Relaxed structures from a DFT study of SiH(NMe2)3 adsorbed on amorphous SiO2 with 4.1 Si-CH3 per nm²

They can include metastable forms and reference structures, such as a clean host or a free molecule. Learned potentials proposed many of the starting structures, and made any amorphous part.

A slab (C12H43N3O54Si30), relaxed in r2SCAN+rVV10 with the first 34 atoms held:
142
Lattice="12.0481 0 0 -0.1842 12.0409 0 0 0 32" pbc="T T F"
H 6.495 8.504 5
H 1.397 2.37 5.221
H 5.891 4.253 5.189
H 11.44 11.547 5.236
O 0.269 11.591 5.618
O 0.771 2.226 5.933
O 8.161 3.645 6.092
H 10.633 4.226 6.212
Si 6.606 3.958 6.436
Si 6.571 8.685 6.449
Si 0.771 0.764 6.654
O 7.192 10.182 6.744
H 2.94 4.14 6.884
Si 9.444 3.98 7.027
O 5.941 2.668 7.147
O 7.549 7.546 7.092
O 5.076 8.57 7.086
O 2.237 0.405 7.21
O 6.488 5.182 7.481
O 9.145 0.083 7.704
O 11.695 0.874 7.784
O 9.067 5.368 7.81
O 3.884 10.753 7.875
O 9.703 2.679 7.951
Si 7.654 6.183 7.968
Si 7.948 10.878 8
Si 3.326 0.06 8.346
Si 10.2 1.178 8.301
Si 4.285 9.267 8.312
O 8.806 9.659 8.647
O 2.967 8.441 8.835
O 6.863 11.426 9.101
O 5.329 9.28 9.562
O 2.308 11.819 9.685
Si 2.994 4.306 8.334
O 2.988 5.9 8.481
O 4.469 1.165 8.659
Si 5.355 2.519 8.665
O 4.362 3.744 8.986
O 1.774 3.63 9.166
O 7.333 6.455 9.528
Si 2.85 7.031 9.595
O 6.515 2.631 9.807
O 10.333 1.087 9.902
Si 9.225 9.487 10.204
O 1.422 6.818 10.341
O 10.707 10.045 10.438
O 11.711 3.27 10.589
O 4.148 7.029 10.583
Si 1.282 3.34 10.685
O 9.044 7.977 10.717
Si 7.105 11.457 10.71
O 9.019 3.142 10.823
Si 10.441 2.332 10.937
Si 4.984 8.398 10.917
Si 7.569 2.416 11.022
Si 7.707 7.088 10.965
Si 2.025 0.319 11.13
O 7.913 0.846 11.065
O 8.209 10.363 11.092
O 1.978 1.953 11.206
O 0.338 11.858 11.361
O 6.426 7.96 11.514
O 1.666 4.595 11.677
O 5.884 11.213 11.739
Si 1.18 6.157 11.81
Si 11.455 10.61 11.752
O 3.972 9.248 11.851
O 8.069 5.993 12.075
O 0.333 9.364 12.203
O 2.795 11.663 12.244
O 10.737 1.769 12.411
O 7.04 2.744 12.526
O 11.735 6.195 12.456
O 1.963 7.209 12.796
Si 3.386 10.309 12.932
O 10.403 11.195 12.859
H 10.409 4.311 13.191
H 8.921 3.456 13.291
Si 1.169 8.553 13.329
Si 5.995 11.199 13.4
Si 10.298 0.651 13.501
Si 8.581 5.851 13.628
H 3.419 1.924 13.707
H 7.099 9.087 13.741
H 8.316 10.351 13.703
O 8.735 0.978 13.826
C 9.481 4.244 13.761
O 6.19 0.688 13.902
Si 7.33 1.827 13.883
H 4.34 4.221 13.862
O 2.272 9.588 13.869
O 4.568 10.664 13.945
Si 11.334 6.648 14.013
O 9.743 6.966 13.994
H 1.813 2.565 14.084
C 7.317 10.109 14.054
H 2.754 4.867 14.284
O 0.076 8.038 14.397
C 2.746 2.187 14.532
H 6.335 5.413 14.5
H 6.729 7.127 14.584
C 3.657 4.402 14.704
C 7.13 6.122 14.734
H 9.727 3.959 14.782
H 0.286 0.58 14.862
H -0.027 4.398 14.87
C 11.281 0.799 15.044
H 2.517 1.275 15.085
H 7.301 10.142 15.146
C 11.934 5.412 15.258
N 3.361 3.168 15.402
H 4.123 5.123 15.378
H 11.21 1.805 15.461
C 7.103 2.755 15.45
H 6.067 3.102 15.504
H 7.763 3.598 15.619
H 0.872 5.722 15.609
H 10.918 0.094 15.795
H 7.385 6.018 15.79
H 4.699 0.984 15.881
H 11.275 5.386 16.13
H 7.24 2.042 16.267
H 3.721 11.655 16.663
C 4.408 0.573 16.844
Si 3.279 3.123 17.118
H 5.323 0.359 17.416
H 0.801 1.892 17.377
H 11.859 3.363 17.416
H 4.278 4.144 17.546
N 3.541 1.487 17.563
C 0.636 2.83 17.91
N 1.845 3.62 17.927
H 0.921 5.5 18.212
C 1.705 4.864 18.647
H 2.641 5.423 18.627
H 2.616 0.04 18.785
C 3.185 0.975 18.871
H 0.3 2.584 18.928
H 2.579 1.697 19.416
H 4.08 0.758 19.472
H 1.437 4.689 19.699

A slab (C12H43N3O54Si30), relaxed in r2SCAN+rVV10 with the first 34 atoms held:
142
Lattice="12.0481 0 0 -0.1842 12.0409 0 0 0 32" pbc="T T F"
H 6.495 8.504 5
H 1.397 2.37 5.221
H 5.891 4.253 5.189
H 11.44 11.547 5.236
O 0.269 11.591 5.618
O 0.771 2.226 5.933
O 8.161 3.645 6.092
H 10.633 4.226 6.212
Si 6.606 3.958 6.436
Si 6.571 8.685 6.449
Si 0.771 0.764 6.654
O 7.192 10.182 6.744
H 2.94 4.14 6.884
Si 9.444 3.98 7.027
O 5.941 2.668 7.147
O 7.549 7.546 7.092
O 5.076 8.57 7.086
O 2.237 0.405 7.21
O 6.488 5.182 7.481
O 9.145 0.083 7.704
O 11.695 0.874 7.784
O 9.067 5.368 7.81
O 3.884 10.753 7.875
O 9.703 2.679 7.951
Si 7.654 6.183 7.968
Si 7.948 10.878 8
Si 3.326 0.06 8.346
Si 10.2 1.178 8.301
Si 4.285 9.267 8.312
O 8.806 9.659 8.647
O 2.967 8.441 8.835
O 6.863 11.426 9.101
O 5.329 9.28 9.562
O 2.308 11.819 9.685
Si 2.997 4.308 8.334
O 2.983 5.901 8.489
O 4.468 1.165 8.659
Si 5.355 2.519 8.666
O 4.366 3.746 8.985
O 1.776 3.627 9.159
O 7.328 6.454 9.527
Si 2.843 7.034 9.602
O 6.511 2.62 9.815
O 10.339 1.091 9.901
Si 9.225 9.483 10.203
O 1.416 6.823 10.353
O 10.705 10.043 10.441
O 11.707 3.287 10.574
O 4.141 7.035 10.59
Si 1.278 3.345 10.677
O 9.043 7.971 10.713
Si 7.108 11.455 10.711
O 9.016 3.144 10.818
Si 10.443 2.342 10.928
Si 4.981 8.402 10.918
Si 7.573 2.404 11.024
Si 7.703 7.088 10.962
Si 2.026 0.322 11.129
O 7.931 0.838 11.06
O 8.204 10.353 11.093
O 1.966 1.956 11.2
O 0.345 11.849 11.361
O 6.423 7.961 11.512
O 1.669 4.597 11.67
O 5.89 11.225 11.748
Si 1.184 6.157 11.824
Si 11.458 10.606 11.753
O 3.977 9.261 11.852
O 8.057 5.993 12.073
O 0.329 9.354 12.204
O 2.803 11.68 12.247
O 10.752 1.782 12.398
O 7.052 2.715 12.535
O 11.751 6.18 12.497
O 1.973 7.216 12.799
Si 3.39 10.322 12.932
O 10.415 11.2 12.861
H 10.414 4.327 13.199
H 8.91 3.493 13.253
Si 1.174 8.556 13.332
Si 6.011 11.183 13.409
Si 10.341 0.665 13.498
H 4.116 2.558 13.49
Si 8.578 5.868 13.624
H 7.128 9.058 13.676
H 8.325 10.341 13.727
H 2.396 2.344 13.828
C 9.477 4.26 13.752
O 6.249 0.656 13.947
O 8.785 0.985 13.85
Si 7.369 1.813 13.898
O 2.272 9.6 13.864
H 4.093 4.924 14.024
Si 11.319 6.663 14.038
O 9.732 7 13.97
C 7.321 10.067 14.041
O 4.57 10.676 13.95
C 3.394 2.363 14.292
H 2.354 4.821 14.272
O 0.086 8.042 14.407
H 6.345 5.405 14.534
H 6.707 7.127 14.578
H 0.397 0.684 14.729
H 3.612 1.375 14.698
C 7.13 6.134 14.74
H 9.7 3.945 14.769
C 3.323 4.713 14.777
C 11.394 0.828 14.993
H -0.047 4.443 14.967
H 7.279 10.052 15.133
N 3.498 3.38 15.328
C 11.827 5.45 15.345
C 7.126 2.761 15.448
H 11.296 1.812 15.456
H 6.065 3.029 15.508
H 7.723 3.655 15.579
H 3.386 5.471 15.558
H 11.136 0.072 15.737
H 0.704 5.799 15.807
H 7.403 6.058 15.794
H 11.075 5.385 16.134
H 2.49 11.73 16.183
H 7.333 2.081 16.278
H 5.135 0.495 16.599
H 5.252 4.685 16.779
Si 2.94 2.988 16.915
H 1.407 0.613 17.015
C 2.434 0.255 17.097
H 1.455 3.037 17.072
N 3.332 1.368 17.316
C 4.71 0.964 17.5
H 5.324 1.832 17.752
C 4.883 4.825 17.794
H 2.297 11.591 17.936
N 3.607 4.166 17.963
H 4.794 5.904 17.98
H 4.792 0.243 18.323
H 5.642 4.435 18.489
C 3.075 4.302 19.304
H 2.102 3.813 19.379
H 2.944 5.36 19.566
H 3.737 3.852 20.057

A slab (C12H43N3O54Si30), relaxed in r2SCAN+rVV10 with the first 34 atoms held:
142
Lattice="12.0481 0 0 -0.1842 12.0409 0 0 0 32" pbc="T T F"
H 6.495 8.504 5
H 1.397 2.37 5.221
H 5.891 4.253 5.189
H 11.44 11.547 5.236
O 0.269 11.591 5.618
O 0.771 2.226 5.933
O 8.161 3.645 6.092
H 10.633 4.226 6.212
Si 6.606 3.958 6.436
Si 6.571 8.685 6.449
Si 0.771 0.764 6.654
O 7.192 10.182 6.744
H 2.94 4.14 6.884
Si 9.444 3.98 7.027
O 5.941 2.668 7.147
O 7.549 7.546 7.092
O 5.076 8.57 7.086
O 2.237 0.405 7.21
O 6.488 5.182 7.481
O 9.145 0.083 7.704
O 11.695 0.874 7.784
O 9.067 5.368 7.81
O 3.884 10.753 7.875
O 9.703 2.679 7.951
Si 7.654 6.183 7.968
Si 7.948 10.878 8
Si 3.326 0.06 8.346
Si 10.2 1.178 8.301
Si 4.285 9.267 8.312
O 8.806 9.659 8.647
O 2.967 8.441 8.835
O 6.863 11.426 9.101
O 5.329 9.28 9.562
O 2.308 11.819 9.685
Si 2.995 4.305 8.335
O 2.984 5.899 8.481
O 4.468 1.165 8.659
Si 5.354 2.519 8.665
O 4.365 3.745 8.985
O 1.776 3.627 9.167
O 7.326 6.459 9.524
Si 2.848 7.031 9.595
O 6.513 2.621 9.809
O 10.331 1.087 9.902
Si 9.228 9.486 10.203
O 1.421 6.821 10.342
O 10.706 10.049 10.447
O 11.708 3.271 10.58
O 4.148 7.027 10.581
Si 1.279 3.339 10.684
O 9.045 7.974 10.711
Si 7.105 11.45 10.71
O 9.012 3.139 10.824
Si 10.439 2.335 10.934
Si 4.981 8.397 10.915
Si 7.566 2.405 11.025
Si 7.704 7.09 10.959
Si 2.03 0.319 11.133
O 7.915 0.837 11.072
O 8.209 10.357 11.093
O 1.977 1.954 11.21
O 0.343 11.856 11.366
O 6.424 7.961 11.513
O 1.659 4.596 11.676
O 5.883 11.198 11.736
Si 1.171 6.157 11.809
O 3.963 9.245 11.845
Si 11.454 10.615 11.761
O 8.065 5.988 12.06
O 0.327 9.364 12.214
O 2.8 11.666 12.252
O 10.738 1.781 12.41
O 11.722 6.202 12.444
O 7.034 2.723 12.53
O 1.955 7.202 12.802
Si 3.385 10.303 12.933
O 10.409 11.209 12.869
H 10.376 4.292 13.212
H 8.863 3.481 13.282
Si 1.164 8.547 13.335
Si 6.006 11.167 13.395
Si 10.318 0.669 13.512
Si 8.566 5.864 13.617
H 3.532 2.861 13.745
H 7.148 9.062 13.688
H 8.332 10.355 13.712
C 9.44 4.247 13.767
O 6.219 0.651 13.907
O 8.759 0.996 13.86
Si 7.335 1.812 13.889
O 2.271 9.581 13.871
O 4.577 10.641 13.944
Si 11.316 6.647 14.003
O 9.727 6.981 13.975
C 7.333 10.078 14.037
H 1.828 2.527 14.068
C 2.709 3.074 14.44
H 2.487 4.139 14.387
H 6.311 5.431 14.428
O 0.07 8.028 14.401
H 6.697 7.143 14.555
C 7.098 6.137 14.697
H 0.35 0.65 14.793
H 9.66 3.953 14.791
H 11.876 4.371 14.865
C 11.346 0.83 15.026
H 7.298 10.078 15.129
H 4.231 1.033 15.22
C 11.898 5.396 15.228
H 3.638 6.458 15.331
C 7.046 2.744 15.447
H 11.264 1.825 15.469
H 5.991 3.033 15.485
H 4.437 4.887 15.516
H 0.885 5.623 15.494
H 2.556 0.627 15.605
H 7.655 3.626 15.611
H 11.045 0.098 15.779
N 3.064 2.687 15.793
H 7.324 6.015 15.758
C 3.4 1.276 15.887
C 3.976 5.708 16.062
H 11.317 5.442 16.153
H 7.214 2.049 16.274
H 4.749 6.183 16.683
H 3.69 1.021 16.907
N 2.875 5.216 16.859
H 1.909 7.078 17.066
Si 2.558 3.562 17.184
H 1.109 3.462 17.524
C 2.271 6.244 17.682
H 5.178 3.779 18.013
H 1.421 5.84 18.235
H 2.984 6.656 18.411
H 5.282 2.078 18.493
N 3.343 2.944 18.578
C 4.781 3.035 18.707
H 3.109 0.986 19.365
H 1.655 1.999 19.367
C 2.737 2.013 19.502
H 5.066 3.336 19.724
H 2.946 2.301 20.54

A slab (C12H43N3O54Si30), relaxed in r2SCAN+rVV10 with the first 34 atoms held:
142
Lattice="12.0481 0 0 -0.1842 12.0409 0 0 0 32" pbc="T T F"
H 6.495 8.504 5
H 1.397 2.37 5.221
H 5.891 4.253 5.189
H 11.44 11.547 5.236
O 0.269 11.591 5.618
O 0.771 2.226 5.933
O 8.161 3.645 6.092
H 10.633 4.226 6.212
Si 6.606 3.958 6.436
Si 6.571 8.685 6.449
Si 0.771 0.764 6.654
O 7.192 10.182 6.744
H 2.94 4.14 6.884
Si 9.444 3.98 7.027
O 5.941 2.668 7.147
O 7.549 7.546 7.092
O 5.076 8.57 7.086
O 2.237 0.405 7.21
O 6.488 5.182 7.481
O 9.145 0.083 7.704
O 11.695 0.874 7.784
O 9.067 5.368 7.81
O 3.884 10.753 7.875
O 9.703 2.679 7.951
Si 7.654 6.183 7.968
Si 7.948 10.878 8
Si 3.326 0.06 8.346
Si 10.2 1.178 8.301
Si 4.285 9.267 8.312
O 8.806 9.659 8.647
O 2.967 8.441 8.835
O 6.863 11.426 9.101
O 5.329 9.28 9.562
O 2.308 11.819 9.685
Si 2.994 4.305 8.335
O 2.98 5.899 8.483
O 4.468 1.166 8.659
Si 5.355 2.519 8.667
O 4.365 3.746 8.984
O 1.777 3.625 9.168
O 7.327 6.457 9.525
Si 2.846 7.032 9.596
O 6.508 2.624 9.819
O 10.33 1.088 9.902
Si 9.226 9.485 10.203
O 1.418 6.823 10.343
O 10.706 10.044 10.442
O 11.705 3.272 10.577
O 4.146 7.027 10.581
Si 1.275 3.338 10.684
O 9.042 7.974 10.714
Si 7.106 11.453 10.71
O 9.01 3.142 10.828
Si 10.435 2.336 10.933
Si 4.979 8.397 10.915
Si 7.565 2.405 11.032
Si 7.702 7.089 10.961
Si 2.028 0.32 11.131
O 7.921 0.839 11.063
O 8.208 10.357 11.093
O 1.974 1.956 11.214
O 0.341 11.857 11.354
O 6.421 7.96 11.513
O 1.648 4.597 11.677
O 5.886 11.212 11.742
Si 1.164 6.159 11.808
O 3.96 9.249 11.84
Si 11.462 10.61 11.751
O 8.062 5.987 12.065
O 0.342 9.361 12.193
O 2.797 11.667 12.251
O 10.737 1.779 12.406
O 11.714 6.204 12.444
O 7.043 2.71 12.544
O 1.949 7.197 12.805
Si 3.382 10.305 12.93
O 10.424 11.197 12.868
H 8.872 3.475 13.305
H 10.377 4.301 13.261
Si 1.165 8.551 13.328
Si 6.007 11.174 13.401
Si 10.327 0.658 13.503
Si 8.551 5.866 13.626
H 7.142 9.065 13.676
H 8.331 10.353 13.718
O 8.761 0.957 13.837
H 2.828 3.486 13.78
C 9.43 4.252 13.798
O 6.216 0.651 13.934
H 3.482 1.839 13.894
Si 7.35 1.795 13.902
H 4.573 3.23 13.894
O 2.271 9.581 13.867
O 4.577 10.638 13.937
Si 11.309 6.659 13.999
O 9.719 6.979 13.985
C 7.33 10.076 14.037
C 3.599 2.863 14.252
H 6.259 5.507 14.426
O 0.057 8.045 14.387
H 6.721 7.2 14.546
C 7.077 6.179 14.696
H 0.368 0.737 14.782
H 9.63 3.966 14.829
H -0.03 4.412 14.82
C 11.354 0.855 15.013
H 7.292 10.066 15.129
C 11.909 5.414 15.234
H 11.215 1.847 15.449
H 7.391 3.782 15.436
C 7.162 2.724 15.48
H 0.839 5.741 15.593
H 2.994 0.426 15.747
N 3.499 2.914 15.696
H 11.096 0.112 15.77
H 6.129 2.6 15.82
H 3.044 4.97 15.77
H 7.294 6.057 15.759
H 4.747 4.592 16.043
H 11.251 5.351 16.103
H 7.812 2.267 16.23
C 3.723 4.239 16.23
H 4.774 11.272 16.349
Si 3.346 1.521 16.69
H 1.196 3.341 16.711
H 6.477 0.009 16.826
C 5.276 11.794 17.163
H 3.551 4.253 17.308
N 4.712 0.928 17.547
H 0.136 2.337 17.717
C 1.103 2.86 17.684
N 2.204 1.949 17.905
H 5.378 11.101 18.01
H 6.319 2.019 18.389
H 1.074 3.644 18.454
C 5.314 1.653 18.644
H 4.7 2.513 18.917
C 2.064 1.214 19.145
H 1.12 0.651 19.173
H 2.885 0.509 19.265
H 5.414 1.017 19.535
H 2.063 1.893 20.009
